Relaxed structures from a DFT study of interstitial H in amorphous In-Ga oxide (In:Ga = 2:1)

They can include metastable forms and reference structures, such as a clean host or a free molecule. Learned potentials proposed many of the starting structures, and made any amorphous part.

A periodic cell (Ga24HIn48O108, charge +1), relaxed in HSE06:
181
Lattice="13.2072 0 0 0 13.2072 0 0 0 13.2072" pbc="T T T"
O 4.326 12.021 0.029
Ga 12.617 7.675 0.074
O 12.88 0.873 0.2
Ga 1.472 0.317 0.267
O 13.021 3.871 0.302
O 4.786 7.667 0.25
In 5.463 5.657 0.42
O 0.679 9.009 0.367
O 9.72 11.389 0.384
In 1.739 5.128 0.547
Ga 11.419 4.749 0.704
O 3.837 4.373 0.842
In 11.173 12.85 0.94
O 6.464 9.827 0.983
O 9.783 1.201 1.141
H 7.617 4.269 1.088
In 7.813 11.342 1.161
In 7.587 1.455 1.44
O 12.037 6.397 1.397
Ga 3.505 11.25 1.41
O 2.217 6.939 1.503
O 1.755 11.999 1.461
O 7.042 4.861 1.596
O 5.312 1.626 1.694
In 0.108 10.582 1.676
O 8.765 7.474 1.825
O 1.837 1.388 1.891
O 3.49 9.469 1.854
In 13.156 2.594 2.074
In 3.462 2.913 2.275
O 11.223 3.824 2.31
In 5.443 8.73 2.301
O 1.465 4.055 2.389
O 11.932 11.764 2.549
O 7.257 12.88 2.619
Ga 9.31 8.856 2.921
O 8.759 10.54 2.891
O 5.728 6.811 2.963
O 11.989 1.25 3.07
In 7.791 6.145 3.118
Ga 11.543 6.708 3.09
O 3.94 12.131 3.059
Ga 2.322 0.068 3.163
In 10.124 2.11 3.156
O 8.124 2.577 3.157
In 2.322 8.239 3.214
O 0.612 9.338 3.219
O 11.069 8.478 3.313
In 5.467 0.534 3.497
O 3.498 1.379 3.928
O 3.675 4.102 4.013
O 6.078 9.772 4.025
O 10.085 5.925 4.104
In 1.46 5.117 4.204
O 12.78 6.137 4.302
In 8.211 11.927 4.328
O 8.421 8.049 4.447
O 1.066 12.809 4.409
In 12.047 12.796 4.39
O 9.774 0.076 4.495
In 4.809 5.79 4.536
O 2.871 6.685 4.488
O 3.242 9.505 4.712
O 0.058 3.458 4.801
In 12.489 9.252 4.752
O 7.022 5.233 4.87
In 4.655 11.037 4.936
O 5.927 2.051 4.982
In 11.439 4.444 5.023
O 9.979 2.962 5.217
In 7.778 3.149 5.19
O 6.316 12.606 5.163
Ga 9.817 7.262 5.417
Ga 7.057 9.062 5.427
O 11.621 10.966 5.391
In 3.989 2.767 5.606
O 0.807 8.326 5.923
O 8.278 10.427 5.946
O 11.219 8.178 6.119
In 1.859 0.153 6.203
O 3.733 12.546 6.164
O 11.991 0.552 6.311
Ga 2.478 8.998 6.256
O 6.362 7.615 6.351
Ga 6.207 0.824 6.509
In 9.921 0.822 6.46
O 2.157 2.182 6.468
Ga 0.756 3.337 6.495
O 4.485 4.846 6.46
O 1.373 5.106 6.457
Ga 7.263 5.947 6.746
O 7.949 1.485 6.779
O 5.526 10.279 6.808
O 9.013 6.515 6.867
O 11.713 5.31 6.99
In 10.511 10.426 7.035
In 12.933 7.017 7.072
O 7.523 4.047 7.169
O 4.969 2.069 7.406
O 2.178 10.457 7.356
In 2.918 5.98 7.468
O 3.57 7.988 7.463
O 9.456 12.162 7.704
In 7.444 11.315 7.774
O 12.853 2.949 7.892
In 4.092 11.493 7.933
O 6.011 12.837 8.016
O 0.986 12.969 8.029
In 5.476 4.108 8.241
In 5.588 8.486 8.243
O 12.369 10.228 8.159
In 12.445 0.967 8.324
Ga 0.702 11.171 8.321
O 10.244 1.612 8.451
O 6.493 6.027 8.487
O 10.012 9.054 8.547
Ga 11.855 4.34 8.572
In 9.936 6.857 8.647
O 1.35 7.128 8.562
In 8.506 2.819 8.672
O 7.298 9.509 8.745
O 11.926 7.292 8.981
O 3.833 5.237 9.138
O 10.135 4.572 9.269
In 2.486 8.837 9.322
In 5.067 1.111 9.354
O 4.245 9.953 9.363
O 6.495 2.741 9.521
Ga 11.727 9.192 9.59
O 3.491 12.694 9.605
O 11.913 12.793 9.752
O 1.422 10.517 9.851
In 9.832 13.109 9.855
O 12.86 4.819 10.032
O 3.535 2.378 10.091
In 8.718 9.563 10.214
O 8.265 11.801 10.17
In 0.41 6.74 10.421
O 8.952 7.174 10.412
O 5.489 7.646 10.361
In 2.178 0.835 10.535
O 0.225 1.673 10.513
In 7.093 6.199 10.507
Ga 4.093 6.399 10.55
O 8.607 1.64 10.693
O 10.661 10.236 10.767
O 8.041 4.367 10.874
O 12.949 8.692 10.944
O 5.586 0.03 11.042
O 2.633 7.432 10.998
Ga 9.868 4.502 11.171
In 4.141 11.25 11.166
Ga 7.143 2.768 11.395
O 6.084 10.574 11.422
Ga 12.51 0.252 11.469
In 0.086 3.466 11.513
Ga 7.026 12.177 11.452
Ga 3.833 3.48 11.616
O 4.881 5.125 11.601
O 1.015 12.6 11.721
In 0.718 10.422 11.787
O 10.679 0.289 11.918
O 10.898 3.146 11.864
O 2.099 4.088 11.922
O 5.441 2.623 12.166
O 8.414 9.211 12.233
O 2.772 10.075 12.209
Ga 9.697 1.811 12.43
In 6.301 8.749 12.363
O 2.852 1.178 12.55
O 0.382 6.356 12.453
O 7.133 6.716 12.57
Ga 10.68 10.219 12.594
O 10.246 5.548 12.673
In 9.155 7.353 12.915
In 4.938 0.758 12.981
O 8.094 2.693 13.045
O 12.316 11.141 13.003
O 7.219 12.967 13.119
In 2.757 8.25 13.174
O 10.964 8.477 13.173

A periodic cell (Ga24HIn48O108, charge -1), relaxed in r2SCAN:
181
Lattice="13.2072 0 0 0 13.2072 0 0 0 13.2072" pbc="T T T"
In 2.753 8.216 0.041
O 4.307 11.942 0.093
Ga 1.502 0.305 0.34
O 12.925 0.943 0.289
O 12.899 3.884 0.293
O 4.795 7.687 0.268
O 9.673 11.403 0.296
In 5.337 5.683 0.358
In 1.623 5.082 0.534
O 0.699 8.969 0.532
O 3.729 4.152 0.639
Ga 11.359 4.826 0.754
In 11.208 12.771 0.79
O 6.463 9.837 0.982
O 9.939 1.16 1.061
In 7.81 11.386 1.182
In 6.963 2.815 1.346
O 12.028 6.447 1.342
O 1.748 11.955 1.448
O 2.392 6.798 1.538
Ga 3.486 11.209 1.505
O 6.501 4.757 1.728
O 8.762 7.451 1.748
O 5.179 1.688 1.755
In 0.073 10.584 1.768
In 13.002 2.458 1.948
O 3.47 9.418 1.913
O 1.784 1.32 1.988
O 11.139 3.777 2.243
In 3.328 2.866 2.286
O 1.381 3.974 2.355
In 5.465 8.81 2.38
O 11.986 11.963 2.537
O 7.194 12.656 2.715
Ga 9.467 8.739 2.848
O 8.889 10.424 2.823
In 7.755 5.988 2.967
In 9.674 1.528 3.089
Ga 11.988 6.888 3.08
O 5.867 6.981 3.141
O 3.963 12.128 3.108
O 7.764 2.309 3.195
H 8.988 4.781 3.185
O 11.293 8.604 3.192
Ga 2.377 0.046 3.255
In 2.216 8.158 3.298
O 11.797 1.534 3.41
O 0.853 9.728 3.429
In 5.658 0.603 3.513
O 0.452 6.877 3.759
O 3.525 1.379 3.986
O 3.637 4.157 3.962
In 1.595 5.164 4.141
O 6.282 9.854 4.088
O 10.931 5.963 4.303
In 8.108 11.655 4.317
In 11.237 3.882 4.35
O 8.672 7.881 4.414
In 12.06 12.857 4.431
O 1.061 12.865 4.468
O 9.658 13.1 4.499
In 4.884 5.826 4.583
O 0.028 3.729 4.743
O 3.016 6.733 4.692
O 3.389 9.495 4.743
In 12.608 9.331 4.809
O 6.914 5.19 4.974
In 4.744 11.072 5.003
O 5.859 2.057 5.098
O 9.739 2.736 5.148
In 7.663 3.17 5.243
Ga 7.267 8.847 5.317
O 6.348 12.606 5.28
O 11.661 11.025 5.429
Ga 10.043 7.085 5.456
In 3.927 2.798 5.618
O 8.345 10.263 5.982
O 11.293 8.247 6.135
O 0.875 8.432 6.058
In 1.899 0.231 6.245
O 3.787 12.653 6.216
O 11.886 0.628 6.3
O 6.36 7.595 6.294
Ga 2.566 9.083 6.284
O 2.037 2.307 6.426
Ga 0.646 3.498 6.45
In 9.799 0.742 6.461
O 4.432 4.777 6.481
O 1.269 5.258 6.471
Ga 6.118 0.801 6.604
Ga 7.258 5.93 6.758
O 9.006 6.51 6.84
O 7.868 1.464 6.89
O 5.48 10.335 6.918
In 10.492 10.328 6.998
O 11.595 5.57 7.206
In 12.994 7.096 7.181
O 7.495 4.041 7.258
In 2.932 6.043 7.387
O 2.193 10.553 7.367
O 4.855 2.054 7.487
O 3.595 8.042 7.518
O 9.415 12.097 7.679
O 12.763 3.008 7.82
In 7.386 11.257 7.757
In 4.06 11.543 7.997
O 0.941 12.999 8.008
O 5.987 12.828 8.121
In 5.582 8.46 8.234
O 12.369 10.192 8.166
In 12.407 1.008 8.284
In 5.418 4.085 8.291
Ga 0.669 11.196 8.319
O 10.216 1.54 8.474
O 6.418 6.072 8.459
Ga 11.831 4.386 8.577
In 10.053 6.779 8.605
O 1.407 7.155 8.63
O 10.04 8.988 8.552
In 8.497 2.793 8.698
O 7.309 9.423 8.717
O 3.774 5.248 9.098
O 12 7.376 9.145
O 10.1 4.493 9.263
In 5.039 1.1 9.428
In 2.503 8.852 9.417
O 4.226 9.989 9.431
O 6.467 2.7 9.569
Ga 11.765 9.205 9.655
O 3.401 12.735 9.651
O 11.932 12.715 9.653
In 9.824 13.017 9.809
O 1.318 10.494 9.872
O 12.825 4.821 10.051
O 8.244 11.719 10.119
In 8.733 9.48 10.171
O 3.625 2.414 10.306
O 0.211 1.648 10.439
O 8.989 7.122 10.374
O 5.452 7.612 10.386
In 7.099 6.197 10.467
Ga 4.06 6.34 10.543
In 0.458 6.709 10.461
In 2.203 0.92 10.646
O 8.574 1.518 10.744
O 10.669 10.276 10.747
O 8.026 4.333 10.782
O 2.629 7.389 11.062
O 5.535 13.137 11.063
Ga 9.846 4.424 11.16
O 12.928 8.674 11.156
In 4.147 11.254 11.215
Ga 12.526 0.198 11.321
Ga 7.183 2.729 11.387
O 6.089 10.511 11.392
Ga 7.043 12.105 11.434
In 13.146 3.416 11.514
O 4.836 5.05 11.592
O 10.896 3.023 11.721
O 0.991 12.625 11.774
O 10.75 0.226 11.853
Ga 3.778 3.419 11.942
O 1.959 4.008 11.905
In 0.731 10.43 11.865
O 8.449 9.187 12.204
O 2.759 10.008 12.184
O 5.613 2.591 12.405
In 6.316 8.727 12.384
Ga 9.697 1.723 12.45
O 0.404 6.365 12.484
O 7.124 6.664 12.548
O 10.246 5.497 12.624
Ga 10.593 10.167 12.572
O 2.93 1.162 12.666
In 9.15 7.298 12.88
O 8.255 2.826 12.981
In 5.115 0.616 13.076
O 12.287 11.067 13.052
O 7.186 12.917 13.066
Ga 12.609 7.743 13.172
O 10.922 8.465 13.181

A periodic cell (Ga24HIn48O108, charge -1), relaxed in HSE06:
181
Lattice="13.2072 0 0 0 13.2072 0 0 0 13.2072" pbc="T T T"
In 2.765 8.229 0.02
O 4.321 11.934 0.105
O 4.799 7.689 0.236
O 12.928 0.941 0.337
O 12.905 3.89 0.289
In 5.34 5.695 0.342
O 9.678 11.383 0.324
Ga 1.491 0.297 0.355
In 1.631 5.083 0.533
O 0.7 8.975 0.525
O 3.747 4.15 0.649
Ga 11.367 4.832 0.746
In 11.21 12.76 0.793
O 6.507 9.801 1.007
O 9.949 1.147 1.073
In 7.809 11.386 1.197
In 6.96 2.822 1.349
O 12.02 6.454 1.338
O 1.745 11.944 1.443
O 2.388 6.813 1.493
Ga 3.482 11.211 1.511
O 5.191 1.687 1.75
O 6.536 4.775 1.675
O 8.761 7.455 1.76
In 0.08 10.588 1.763
In 13.002 2.46 1.943
O 3.489 9.417 1.915
O 1.804 1.319 1.997
O 11.15 3.787 2.239
In 3.329 2.864 2.279
O 1.385 3.971 2.349
In 5.471 8.812 2.397
O 11.994 11.958 2.536
O 7.161 12.642 2.724
O 8.863 10.424 2.848
Ga 9.452 8.745 2.868
In 7.737 5.997 2.959
In 9.685 1.538 3.088
Ga 11.986 6.886 3.078
O 5.852 6.972 3.134
O 3.944 12.126 3.116
O 7.786 2.333 3.176
H 8.97 4.815 3.247
O 11.274 8.589 3.215
Ga 2.383 0.057 3.268
In 2.205 8.15 3.271
O 11.803 1.538 3.405
O 0.823 9.691 3.412
In 5.639 0.599 3.512
O 0.459 6.857 3.727
O 3.543 1.378 3.988
O 3.633 4.139 3.96
In 1.591 5.159 4.138
O 6.25 9.832 4.112
In 11.242 3.886 4.338
O 10.94 5.959 4.307
In 8.091 11.673 4.32
O 8.668 7.897 4.434
In 12.059 12.858 4.42
O 1.06 12.885 4.472
O 9.639 13.11 4.487
In 4.867 5.803 4.565
O 3.019 6.725 4.623
O 3.361 9.503 4.748
O 0.021 3.752 4.762
In 12.595 9.331 4.811
O 6.885 5.199 4.984
In 4.724 11.063 5.017
O 5.868 2.062 5.087
O 9.739 2.748 5.119
In 7.667 3.181 5.218
Ga 7.27 8.862 5.338
O 6.312 12.609 5.274
Ga 10.047 7.088 5.45
O 11.66 11.024 5.43
In 3.936 2.797 5.614
O 8.325 10.297 5.981
O 11.297 8.244 6.135
O 0.862 8.425 6.052
In 1.893 0.243 6.245
O 3.742 12.614 6.229
O 11.854 0.623 6.281
Ga 2.559 9.059 6.285
In 9.781 0.737 6.445
O 2.04 2.307 6.406
O 6.408 7.622 6.361
Ga 0.656 3.507 6.457
O 4.421 4.773 6.476
O 1.301 5.253 6.472
Ga 6.125 0.81 6.597
Ga 7.272 5.927 6.762
O 9.03 6.484 6.835
O 7.869 1.455 6.87
O 5.463 10.349 6.932
In 10.497 10.354 7.007
O 7.525 4.021 7.224
O 11.625 5.575 7.236
In 12.995 7.108 7.191
In 2.937 6.024 7.421
O 2.198 10.501 7.407
O 4.86 2.053 7.482
O 3.598 8.019 7.511
O 9.402 12.104 7.677
O 12.773 3.003 7.826
In 7.381 11.274 7.756
In 4.049 11.545 8.01
O 0.905 12.982 7.971
O 5.979 12.835 8.113
In 12.385 1.005 8.246
In 5.576 8.501 8.239
O 12.358 10.215 8.177
In 5.434 4.073 8.27
Ga 0.677 11.185 8.317
O 10.196 1.55 8.445
O 6.445 5.993 8.463
O 10.039 9.001 8.534
Ga 11.845 4.384 8.595
In 10.068 6.789 8.59
O 1.405 7.162 8.634
In 8.498 2.8 8.675
O 7.293 9.471 8.741
O 3.79 5.224 9.103
O 12 7.392 9.145
O 10.117 4.487 9.279
In 5.041 1.1 9.432
In 2.495 8.863 9.407
O 4.213 9.994 9.439
O 6.481 2.69 9.553
O 11.892 12.772 9.643
Ga 11.768 9.212 9.656
O 3.394 12.736 9.662
In 9.8 13.059 9.81
O 1.303 10.489 9.879
O 12.853 4.825 10.054
O 8.26 11.733 10.141
In 8.746 9.48 10.157
O 3.628 2.392 10.325
O 8.987 7.131 10.328
O 5.468 7.595 10.331
In 7.121 6.204 10.448
O 0.233 1.659 10.469
Ga 4.075 6.345 10.526
In 0.455 6.725 10.461
In 2.209 0.913 10.679
O 8.6 1.537 10.736
O 8.023 4.337 10.798
O 10.67 10.259 10.752
O 2.647 7.402 11.04
O 5.534 13.124 11.058
Ga 9.841 4.416 11.167
O 12.936 8.678 11.151
In 4.146 11.248 11.228
Ga 12.517 0.215 11.303
Ga 7.191 2.725 11.379
O 6.075 10.497 11.413
Ga 7.034 12.084 11.436
In 13.168 3.43 11.518
O 4.823 5.063 11.601
O 10.9 3.035 11.748
O 0.956 12.627 11.778
O 10.76 0.232 11.871
Ga 3.796 3.429 11.94
O 1.972 3.991 11.934
In 0.723 10.431 11.868
O 8.463 9.172 12.181
O 2.747 10.024 12.189
O 5.611 2.574 12.384
In 6.342 8.73 12.402
Ga 9.712 1.728 12.468
O 0.406 6.366 12.474
O 7.133 6.684 12.523
O 10.227 5.495 12.633
Ga 10.59 10.16 12.575
O 2.926 1.119 12.679
In 9.152 7.299 12.899
O 8.239 2.786 12.984
In 5.12 0.606 13.073
O 12.283 11.054 13.061
O 7.171 12.885 13.068
Ga 12.618 7.743 13.175
O 10.926 8.453 13.162

A periodic cell (Ga24HIn48O108, charge -1), relaxed in r2SCAN:
181
Lattice="13.2072 0 0 0 13.2072 0 0 0 13.2072" pbc="T T T"
O 10.963 8.53 0.049
O 4.302 12.018 0.009
O 12.93 0.811 0.112
Ga 12.547 7.607 0.083
Ga 1.544 0.344 0.276
O 4.793 7.654 0.269
O 12.79 3.814 0.447
In 5.44 5.645 0.377
O 0.669 8.933 0.353
O 9.794 11.461 0.396
In 1.597 5.088 0.535
O 3.788 4.212 0.655
Ga 11.157 4.685 0.828
O 6.461 9.902 0.95
In 11.284 12.875 1.048
O 10.018 1.308 1.142
H 9.651 4.38 1.089
In 7.861 11.442 1.164
O 11.965 6.319 1.405
Ga 3.541 11.235 1.416
In 7.204 2.778 1.459
O 2.261 6.855 1.548
O 1.792 11.995 1.473
In 0.168 10.527 1.648
O 5.345 1.75 1.736
O 6.784 4.78 1.686
O 8.757 7.411 1.762
O 3.496 9.451 1.847
O 1.807 1.381 1.942
In 13.163 2.638 2.308
In 3.44 2.891 2.256
In 5.498 8.789 2.301
O 1.514 4.073 2.391
O 11.964 11.617 2.582
O 7.277 12.792 2.679
O 11.402 3.772 2.81
Ga 9.335 8.793 2.846
O 8.831 10.489 2.843
O 12.024 1.07 3.012
In 7.775 6.066 3.046
O 5.756 6.913 3.044
O 4.009 12.13 3.042
Ga 11.564 6.638 3.119
Ga 2.381 0.044 3.177
In 10.114 1.968 3.178
O 8.191 2.74 3.244
In 2.389 8.209 3.242
O 0.668 9.295 3.216
O 11.087 8.416 3.294
In 5.615 0.537 3.474
O 3.574 1.364 3.902
O 3.727 4.118 3.977
O 6.155 9.842 4.026
O 10.089 5.877 4.111
In 1.519 5.123 4.216
O 12.845 6.155 4.332
In 8.228 11.848 4.313
O 8.433 8.011 4.396
In 12.107 12.711 4.411
O 1.129 12.752 4.416
O 9.804 0.038 4.482
In 4.87 5.817 4.568
O 2.913 6.691 4.586
In 12.504 9.195 4.722
O 3.294 9.521 4.717
O 0.193 3.377 4.765
In 11.475 4.314 4.925
O 7.039 5.22 4.881
O 5.999 2.052 4.993
In 4.709 11.076 4.951
O 6.378 12.603 5.238
O 10.005 2.829 5.331
In 7.832 3.166 5.293
Ga 9.82 7.225 5.385
Ga 7.095 9.008 5.387
O 11.634 10.906 5.384
In 4.032 2.742 5.572
O 0.832 8.323 5.933
O 8.319 10.358 5.954
O 11.225 8.135 6.108
In 1.865 0.109 6.239
O 3.796 12.613 6.158
O 12.084 0.488 6.322
O 6.293 7.59 6.273
Ga 2.471 9.071 6.258
Ga 6.23 0.811 6.547
In 9.988 0.812 6.457
O 2.22 2.152 6.489
Ga 0.814 3.297 6.491
O 4.483 4.825 6.453
O 1.355 5.098 6.458
Ga 7.236 5.954 6.737
O 8.971 6.548 6.846
O 5.522 10.287 6.832
O 7.98 1.473 6.859
O 11.702 5.235 6.921
In 12.943 6.94 7.015
In 10.505 10.371 7.014
O 7.516 4.071 7.222
O 2.144 10.591 7.256
O 4.976 2.063 7.404
In 2.921 6.018 7.409
O 3.541 8.036 7.468
O 9.485 12.147 7.673
In 7.448 11.294 7.776
O 12.899 2.919 7.868
In 4.087 11.512 7.936
O 12.388 10.177 8.134
O 6.021 12.831 8.058
O 1.027 12.984 8.091
In 5.569 8.462 8.244
In 5.43 4.114 8.264
Ga 0.679 11.184 8.33
In 12.483 0.947 8.39
O 10.358 1.575 8.451
Ga 11.852 4.286 8.524
O 6.426 6.089 8.454
O 10.037 9.016 8.541
In 9.933 6.808 8.622
O 1.342 7.082 8.563
In 8.528 2.77 8.668
O 7.317 9.436 8.69
O 11.931 7.225 8.949
O 3.784 5.241 9.1
O 10.109 4.542 9.174
In 5.046 1.124 9.37
In 2.474 8.768 9.376
O 4.205 9.943 9.35
O 6.436 2.772 9.524
Ga 11.741 9.149 9.572
O 3.463 12.726 9.585
O 1.441 10.493 9.826
O 11.979 12.647 9.76
In 9.858 13.076 9.837
O 12.8 4.729 10.042
O 8.271 11.724 10.081
O 3.577 2.418 10.216
In 8.719 9.504 10.196
O 8.873 7.208 10.339
In 0.365 6.64 10.413
O 5.426 7.611 10.386
O 0.187 1.618 10.51
O 8.543 1.577 10.501
In 7.05 6.17 10.493
In 2.197 0.899 10.582
Ga 4.05 6.322 10.56
O 8.062 4.364 10.84
O 10.674 10.184 10.772
O 12.97 8.639 10.912
O 2.59 7.35 11.033
O 5.575 13.172 11.002
Ga 9.906 4.532 11.097
In 4.114 11.262 11.147
Ga 7.177 2.722 11.312
O 6.058 10.502 11.324
Ga 7.029 12.086 11.37
Ga 12.547 0.128 11.481
In 13.082 3.374 11.62
O 4.846 5.053 11.598
O 10.857 3.091 11.738
O 1.16 12.576 11.73
O 10.672 0.269 11.84
In 0.743 10.379 11.768
Ga 3.764 3.366 11.92
O 1.927 3.966 11.975
O 8.432 9.21 12.242
O 2.79 10.003 12.184
O 5.563 2.606 12.285
O 10.514 5.758 12.319
In 6.311 8.741 12.37
Ga 9.781 1.751 12.531
O 0.375 6.337 12.472
O 2.977 1.254 12.634
O 7.143 6.69 12.56
Ga 10.697 10.255 12.602
In 9.2 7.317 12.837
O 8.168 2.585 12.902
In 5.19 0.667 13.025
O 12.372 11.162 12.953
O 7.209 12.879 13.003
In 2.743 8.185 13.189

A periodic cell (Ga24HIn48O108, charge -1), relaxed in HSE06:
181
Lattice="13.2072 0 0 0 13.2072 0 0 0 13.2072" pbc="T T T"
O 10.963 8.515 0.04
O 4.319 12.005 0.026
O 12.912 0.787 0.142
Ga 12.557 7.61 0.073
O 4.801 7.663 0.248
Ga 1.519 0.322 0.297
O 12.807 3.814 0.431
In 5.442 5.662 0.363
O 0.672 8.93 0.355
O 9.792 11.447 0.401
In 1.611 5.095 0.539
O 3.811 4.208 0.669
Ga 11.173 4.705 0.739
O 6.526 9.849 0.975
H 9.709 4.288 1.075
In 11.28 12.845 1.052
O 10.048 1.291 1.189
In 7.864 11.437 1.176
In 7.194 2.797 1.444
O 11.953 6.316 1.383
Ga 3.529 11.243 1.428
O 2.27 6.871 1.502
O 1.78 11.979 1.478
O 5.356 1.747 1.73
O 6.798 4.801 1.657
In 0.164 10.512 1.654
O 8.761 7.403 1.774
O 3.515 9.455 1.85
O 1.8 1.376 1.955
In 3.432 2.882 2.248
In 13.15 2.639 2.3
In 5.5 8.8 2.317
O 1.509 4.071 2.388
O 11.984 11.628 2.585
O 7.245 12.755 2.69
O 11.419 3.763 2.84
Ga 9.34 8.789 2.858
O 8.828 10.481 2.858
In 7.75 6.083 3.043
O 12.035 1.086 3.06
Ga 11.553 6.606 3.102
O 5.744 6.922 3.053
O 3.989 12.129 3.055
Ga 2.375 0.05 3.192
In 10.128 1.982 3.197
O 8.19 2.73 3.22
In 2.383 8.211 3.216
O 0.659 9.28 3.217
O 11.086 8.39 3.298
In 5.607 0.535 3.467
O 3.58 1.363 3.898
O 3.732 4.093 3.966
O 10.092 5.864 4.11
O 6.13 9.822 4.052
In 1.496 5.117 4.215
O 12.844 6.146 4.306
In 8.215 11.851 4.312
O 8.446 8.01 4.407
In 12.104 12.703 4.415
O 1.128 12.769 4.435
O 9.786 0.029 4.484
In 4.844 5.788 4.533
O 2.902 6.671 4.513
In 12.499 9.165 4.724
O 3.285 9.509 4.714
O 0.203 3.401 4.802
In 11.479 4.304 4.929
O 7.023 5.236 4.871
O 5.992 2.052 4.983
In 4.695 11.066 4.969
O 6.346 12.607 5.231
O 9.988 2.834 5.318
In 7.822 3.163 5.258
Ga 9.835 7.205 5.381
Ga 7.117 9.011 5.388
O 11.641 10.883 5.381
In 4.034 2.742 5.563
O 0.83 8.313 5.941
O 8.297 10.386 5.95
O 11.245 8.099 6.102
In 1.871 0.141 6.238
O 3.762 12.583 6.177
O 12.041 0.47 6.317
O 6.354 7.627 6.341
Ga 2.478 9.044 6.254
In 9.965 0.811 6.441
O 4.478 4.837 6.437
Ga 6.215 0.812 6.539
O 2.226 2.17 6.482
Ga 0.824 3.324 6.521
O 1.379 5.115 6.47
Ga 7.25 5.954 6.736
O 7.964 1.463 6.831
O 8.997 6.518 6.842
O 11.745 5.213 6.923
O 5.495 10.31 6.855
In 12.951 6.934 7.021
In 10.518 10.42 7.028
O 7.527 4.051 7.177
O 2.165 10.53 7.299
O 4.966 2.062 7.396
In 2.932 6.014 7.433
O 3.554 8.018 7.465
O 9.462 12.156 7.669
In 7.442 11.318 7.767
O 12.914 2.906 7.893
In 4.077 11.519 7.957
O 0.993 12.962 8.048
O 12.377 10.212 8.149
O 6.012 12.843 8.057
In 5.435 4.114 8.237
In 5.572 8.51 8.245
Ga 0.7 11.166 8.317
In 12.459 0.934 8.355
O 10.342 1.595 8.413
Ga 11.854 4.278 8.533
O 6.456 6.021 8.453
O 10.043 9.036 8.519
In 8.497 2.754 8.61
In 9.944 6.828 8.608
O 1.349 7.094 8.572
O 7.307 9.495 8.713
O 11.934 7.241 8.938
O 3.794 5.225 9.1
O 10.121 4.559 9.181
In 5.043 1.132 9.378
In 2.476 8.782 9.364
O 4.197 9.951 9.366
O 6.41 2.792 9.513
Ga 11.745 9.156 9.567
O 3.452 12.725 9.609
O 1.416 10.477 9.832
O 11.93 12.722 9.771
In 9.829 13.142 9.857
O 12.821 4.745 10.033
O 8.292 11.745 10.114
In 8.737 9.522 10.179
O 3.577 2.397 10.251
O 8.872 7.223 10.297
O 5.445 7.597 10.333
O 8.511 1.606 10.411
In 0.367 6.66 10.408
O 0.212 1.639 10.549
In 7.073 6.183 10.472
Ga 4.066 6.332 10.54
In 2.204 0.892 10.636
O 10.682 10.168 10.774
O 8.05 4.377 10.875
O 12.965 8.638 10.915
O 2.615 7.369 11.018
O 5.575 13.168 11
Ga 9.89 4.527 11.084
In 4.115 11.258 11.165
Ga 7.189 2.718 11.294
O 6.045 10.495 11.349
Ga 7.022 12.075 11.377
Ga 12.532 0.176 11.484
In 13.124 3.41 11.606
O 4.832 5.072 11.61
O 1.114 12.576 11.731
O 10.866 3.125 11.771
In 0.729 10.383 11.771
O 10.657 0.317 11.86
Ga 3.794 3.394 11.915
O 1.954 3.972 11.998
O 8.446 9.201 12.214
O 2.772 10.021 12.191
O 5.573 2.595 12.277
O 10.479 5.762 12.311
In 6.335 8.746 12.383
O 0.37 6.328 12.457
O 7.146 6.709 12.536
Ga 9.838 1.795 12.621
Ga 10.691 10.239 12.602
O 2.963 1.201 12.664
In 9.193 7.326 12.849
O 8.165 2.52 12.897
In 5.19 0.659 13.022
O 12.364 11.129 12.976
O 7.182 12.846 13.016
In 2.758 8.199 13.166
